Relaxed surfaces of ScHf4N4 (I4/m)

Miller indices refer to the conventional cell with roughly a = 7.2 Å, c = 4.5 Å. A slab's termination, or an adsorbate's site, needn't be the most stable one. Unless it was free, the lattice is the bulk crystal's, which may come from another functional.

A (100) slab (12 Hf, 12 N and 3 Sc atoms), relaxed in r2SCAN with the first 9 atoms held:
27
Lattice="4.4976 0 0 0 7.1838 0 0 0 25.0613" pbc="T T F"
Sc 2.249 3.592 11.092
N 2.249 1.42 11.806
Hf 0 1.363 11.884
Hf 2.249 6.392 12.455
N 0 6.469 12.512
N 2.249 4.306 13.264
Hf 0 4.384 13.321
Hf 2.249 2.229 13.892
N 0 2.172 13.969
Sc 0 6.984 7.557
N 0 4.974 8.158
Hf 2.249 4.96 8.418
Hf 0 2.907 8.891
N 2.249 2.883 8.904
N 0 0.709 9.611
Hf 2.249 0.836 9.66
Hf 0 5.813 10.348
N 2.249 5.765 10.389
Sc 0 7.181 14.624
N 0 5.039 15.449
Hf 2.249 4.933 15.529
Hf 0 2.786 16.018
N 2.249 2.87 16.115
N 0 0.784 16.881
Hf 2.249 0.833 16.863
Hf 0 5.97 17.369
N 2.249 5.969 17.483

A (110) slab (12 Hf, 12 N and 3 Sc atoms), relaxed in r2SCAN with the first 9 atoms held:
27
Lattice="4.4976 0 0 2.2488 5.0797 0 0 0 29.2231" pbc="T T F"
Sc 2.249 0 12.58
N 2.249 2.041 13.611
Hf 4.498 2.136 13.596
N 4.498 4.049 14.621
Hf 2.249 4.064 14.716
Hf 2.249 1.016 15.523
N 4.498 1.031 15.618
Hf 4.498 2.943 16.643
N 2.249 3.039 16.629
Sc 4.498 0.191 7.576
N 4.498 2.023 8.542
Hf 2.249 2.016 8.664
N 2.249 4.029 9.461
Hf 4.498 3.999 9.59
Hf 4.498 0.945 10.52
N 2.249 1.037 10.563
Hf 2.249 2.977 11.565
N 4.498 3.014 11.559
Sc 2.249 5.061 17.689
Hf 2.249 2.144 18.649
N 4.498 2.029 18.714
N 2.249 4.01 19.776
Hf 4.498 4.073 19.871
Hf 4.498 1.027 20.586
N 2.249 1.076 20.684
Hf 2.249 2.897 21.624
N 4.498 2.872 21.717

A (121) slab (16 Hf, 16 N and 4 Sc atoms), relaxed in r2SCAN with the first 13 atoms held:
36
Lattice="5.5553 0 0 2.731 7.9912 0 0 0 25.43" pbc="T T F"
N 2.763 1.555 11.425
N 5.51 3.157 11.435
N 5.508 6.367 11.408
N 8.254 7.969 11.418
Hf 0.892 1.621 12.648
Sc 3.641 6.35 12.729
Hf 6.505 7.915 12.701
Hf 3.66 3.087 12.809
Hf 6.333 4.784 12.756
N 4.597 1.551 14.022
N 1.788 3.153 14.032
N 4.584 4.73 14.039
N 7.33 6.332 14.049
Hf 5.605 6.33 7.642
Sc 8.216 7.854 7.564
Hf 2.797 4.767 7.735
N 6.497 4.819 8.83
N 3.697 6.364 8.819
N 3.593 3.237 8.916
N 6.448 7.903 8.851
Hf 4.455 1.632 10.051
Sc 1.778 3.154 10.068
Hf 4.71 4.737 10.063
Hf 7.416 6.41 10.133
Hf 4.575 7.885 10.136
Hf 2.747 4.828 15.275
Sc 2.779 1.542 15.355
Hf 5.414 6.263 15.355
Hf 8.065 7.985 15.366
Hf 5.674 3.112 15.453
N 0.965 1.458 16.549
N 6.505 4.798 16.565
N 3.535 6.392 16.649
N 6.312 7.826 16.683
Hf 4.46 7.964 17.688
Hf 7.277 6.255 17.756

A (101) slab (12 Hf, 12 N and 3 Sc atoms), relaxed in r2SCAN:
27
Lattice="5.5553 0 0 0.9103 5.4802 0 0 0 25.5956" pbc="T T F"
Hf 5.588 3.014 7.634
N 4.694 4.855 7.982
Hf 2.863 1.288 8.255
N 1.776 3.441 8.639
Sc 0.035 0.071 8.918
N 4.615 2.094 9.321
Hf 3.549 4.062 9.656
N 1.9 0.664 10.099
Hf 0.924 2.57 10.506
Hf 3.73 1.383 11.285
N 2.767 3.292 11.659
Hf 1.955 5.33 12.061
N 5.578 1.885 12.457
Sc 4.645 3.937 12.798
N 2.802 0.509 13.139
Hf 1.78 2.544 13.535
N 0.968 4.582 13.937
Hf 4.649 1.011 14.311
Hf 2.811 5.304 15.09
N 0.924 1.73 15.496
Hf 5.741 3.812 15.94
N 3.764 0.299 16.274
Sc 2.789 2.323 16.678
N 1.958 4.433 16.957
Hf 5.516 1.106 17.341
N 4.596 3.019 17.614
Hf 3.702 4.86 17.962

A (231) slab (24 Hf, 24 N and 6 Sc atoms), relaxed in r2SCAN with the first 22 atoms held:
54
Lattice="5.5553 0 0 -1.0036 11.468 0 0 0 27.3686" pbc="T T F"
Hf 4.57 8.309 11.582
Hf 1.802 6.846 11.759
N 3.689 0.284 12.05
Hf 4.685 5.205 12.199
N -0.061 10.19 12.405
Sc 1.821 3.687 12.582
N 2.699 8.653 12.758
Hf 4.512 2.169 12.965
N -0.048 7.09 13.113
Hf 1.839 0.528 13.404
Hf 3.623 10.533 13.581
N -0.046 3.971 13.872
Hf 0.95 8.893 14.02
N 2.763 2.409 14.227
Sc 3.641 7.374 14.404
N -0.032 0.872 14.58
Hf 0.777 5.856 14.787
N 1.773 10.777 14.935
Hf 3.66 4.216 15.226
Hf 0.892 2.752 15.403
N 1.775 7.659 15.694
Hf 3.774 1.112 15.842
Hf 3.78 2.703 7.688
Hf 1.013 1.03 8.127
N 4.508 4.443 8.467
N 1.955 2.791 8.767
N 4.728 1.373 9.077
Hf -0.149 6.247 9.436
N 0.778 11.293 9.568
Hf 2.787 4.601 9.811
Hf 0.09 3.224 9.978
N 0.742 8.037 10.289
Hf 2.963 1.517 10.384
N 3.729 6.491 10.603
Sc 5.515 0 10.744
N 0.876 5.056 10.919
Hf 1.613 9.908 10.996
N 3.72 3.422 11.315
N 4.566 6.061 16.023
Sc -0.068 11.115 16.271
N 1.797 4.51 16.469
Hf 2.555 9.551 16.618
N 4.603 3.004 16.756
Hf -0.161 7.904 16.944
Hf 2.66 6.436 17.28
N 3.664 11.251 17.395
Hf -0.031 4.89 17.577
N 0.763 9.772 17.843
Sc 2.904 3.243 17.967
N 3.544 8.254 18.204
N 0.828 6.698 18.553
Hf 4.475 10.037 18.885
Hf 1.635 8.527 19.331
Sc 4.604 7.023 19.743

A (132) slab (28 Hf, 28 N and 7 Sc atoms), relaxed in r2SCAN with the first 26 atoms held:
63
Lattice="5.5553 0 0 -1.9139 13.0717 0 0 0 27.3344" pbc="T T F"
N 3.687 2.869 11.577
Hf 0.04 9.369 11.557
Hf 2.712 11.043 11.843
N 0.878 4.437 11.908
N 3.674 5.981 12.23
Hf -0.074 12.446 12.295
Hf 4.512 1.048 12.581
N 0.865 7.549 12.561
Sc 1.821 2.588 12.868
Hf 4.685 4.127 13.155
N 0.863 10.699 13.176
Hf 1.802 5.801 13.442
N 3.609 12.267 13.506
N 2.763 0.739 13.828
Hf -0.985 7.204 13.893
N -0.046 2.307 14.159
Hf 1.688 8.878 14.18
Sc -1.004 10.418 14.466
N -0.048 5.457 14.774
Hf 1.86 11.957 14.753
Hf 0.892 0.559 15.04
N 2.699 7.025 15.104
N -0.061 8.569 15.426
Hf 3.66 1.962 15.491
Hf 0.777 3.636 15.778
N 2.685 10.136 15.757
Hf 0.982 2.034 7.66
Hf 3.797 3.588 7.882
Sc 0.854 5.085 8.106
N 1.794 0.29 8.513
N 4.688 1.857 8.739
N 1.885 3.376 9.041
Hf 3.583 9.78 9.263
N 4.63 4.887 9.379
Hf 0.754 11.622 9.352
Sc 3.616 13.026 9.606
Hf 2.893 1.544 9.934
N -1.095 8.139 10.148
Hf 0.042 3.16 10.337
N 1.823 9.677 10.352
Hf 2.75 4.604 10.636
N -0.985 11.169 10.608
Hf -0.192 6.309 10.911
N 1.741 12.752 10.934
Sc 2.651 7.775 11.24
Sc 3.732 5.224 16.072
N 4.624 0.273 16.397
Hf 1.046 6.699 16.493
N 1.799 1.842 16.726
Hf 3.655 8.428 16.656
N 4.553 3.333 16.993
Hf 0.763 9.82 17.023
N 1.927 4.864 17.191
Hf 3.413 11.493 17.379
Sc 0.83 13.048 17.709
N 1.851 8.136 17.913
Hf 0.048 1.404 17.975
Hf 2.794 3.219 18.075
N -1.117 9.671 18.324
N 1.649 11.085 18.643
N -0.997 12.715 18.831
Hf 2.623 9.329 19.369
Hf -0.21 11.027 19.641

A (321) slab (24 Hf, 24 N and 6 Sc atoms), relaxed in r2SCAN:
54
Lattice="5.5553 0 0 1.0036 11.468 0 0 0 26.6355" pbc="T T F"
N 2.513 2.934 7.653
Hf 0.89 1.76 8.224
Hf 1.849 4.697 8.473
N 4.66 0.627 8.701
Sc 2.726 7.739 8.811
N 5.61 3.544 9.009
Hf 4.083 10.89 9.165
Hf 3.674 2.44 9.29
N 0.937 6.585 9.314
Hf 4.676 5.372 9.889
N 1.89 1.172 9.971
Hf 5.543 8.336 10.254
N 2.773 4.224 10.356
Sc 1.085 11.416 10.553
N 3.763 7.237 10.749
Hf 1.049 3.062 11.02
N 4.716 10.289 11.116
Hf 1.904 6.096 11.285
Hf 2.857 9.043 11.741
N 5.585 4.876 11.844
Hf 2.699 0.623 12.019
N 0.963 7.909 12.219
Sc 3.731 3.695 12.405
N 1.955 10.929 12.593
Hf 4.758 6.743 12.778
N 1.871 2.481 12.99
Hf 5.63 9.793 13.022
Hf 5.574 1.268 13.613
N 3.777 8.581 13.645
Hf 0.891 4.319 13.857
N 3.694 0.133 14.042
Sc 1.918 7.367 14.23
N 4.686 3.153 14.417
Hf 2.949 10.439 14.617
N 5.619 6.186 14.791
Hf 2.792 2.018 14.895
Hf 3.744 4.966 15.351
N 0.932 0.773 15.519
Hf 4.6 8 15.615
N 1.886 3.824 15.886
Sc 5.567 11.113 16.083
N 2.875 6.837 16.279
Hf 5.661 2.726 16.382
Hf 0.973 5.69 16.747
N 3.758 9.889 16.664
N 4.712 4.476 17.322
Hf 1.975 8.622 17.346
Hf 1.566 0.172 17.47
N 5.594 7.518 17.626
Sc 2.922 3.322 17.824
N 0.989 10.435 17.935
Hf 3.8 6.365 18.162
Hf 4.759 9.302 18.411
N 3.136 8.127 18.983

A (120) slab (28 Hf, 28 N and 7 Sc atoms), relaxed in r2SCAN with the first 27 atoms held:
63
Lattice="4.4976 0 0 0 16.0635 0 0 0 27.8338" pbc="T T F"
Hf 2.249 4.852 12.22
Hf 2.249 1.507 12.286
N 0 1.602 12.302
N 0 4.836 12.315
N 0 8.015 12.323
N 0 11.249 12.336
Sc 2.249 14.457 12.319
Hf 2.249 7.999 12.418
Hf 2.249 11.344 12.352
Hf 0 9.671 13.826
N 2.249 0.004 13.942
Sc 0 3.213 13.925
Hf 0 6.326 13.892
N 2.249 6.421 13.908
N 2.249 9.655 13.921
N 2.249 12.834 13.929
Hf 0 0.099 13.959
Hf 0 12.818 14.025
Hf 2.249 14.49 15.433
N 0 1.589 15.536
N 0 4.823 15.549
Sc 2.249 8.032 15.532
Hf 2.249 11.145 15.499
N 0 11.24 15.515
N 0 14.474 15.528
Hf 2.249 1.573 15.631
Hf 2.249 4.918 15.565
Sc 0 0.206 7.64
N 2.249 12.776 7.609
Hf 0 12.805 7.717
N 0 14.448 9.019
N 0 1.634 9.116
N 0 11.254 9.082
Hf 2.249 14.446 9.134
Hf 2.249 1.572 9.233
Sc 2.249 5.016 9.214
Hf 2.249 11.358 9.19
N 2.249 3.233 10.636
N 2.249 0.018 10.725
Hf 0 3.16 10.737
N 2.249 6.443 10.72
Sc 0 9.738 10.724
Hf 0 12.83 10.734
N 2.249 12.872 10.713
Hf 0 16.039 10.656
Hf 0 6.421 10.843
Hf 0 3.273 17.018
Hf 0 16.005 17.004
N 2.249 16.019 17.011
N 2.249 3.28 17.132
N 2.249 9.584 17.131
Hf 0 9.686 17.078
Sc 0 12.727 17.145
N 2.249 6.338 17.226
Hf 0 6.373 17.331
Hf 2.249 4.693 18.619
Hf 2.249 8.076 18.65
N 0 4.638 18.689
Hf 2.249 11.114 18.677
N 0 8.058 18.778
N 0 11.237 18.785
Hf 0 9.621 20.096
N 2.249 9.629 20.235
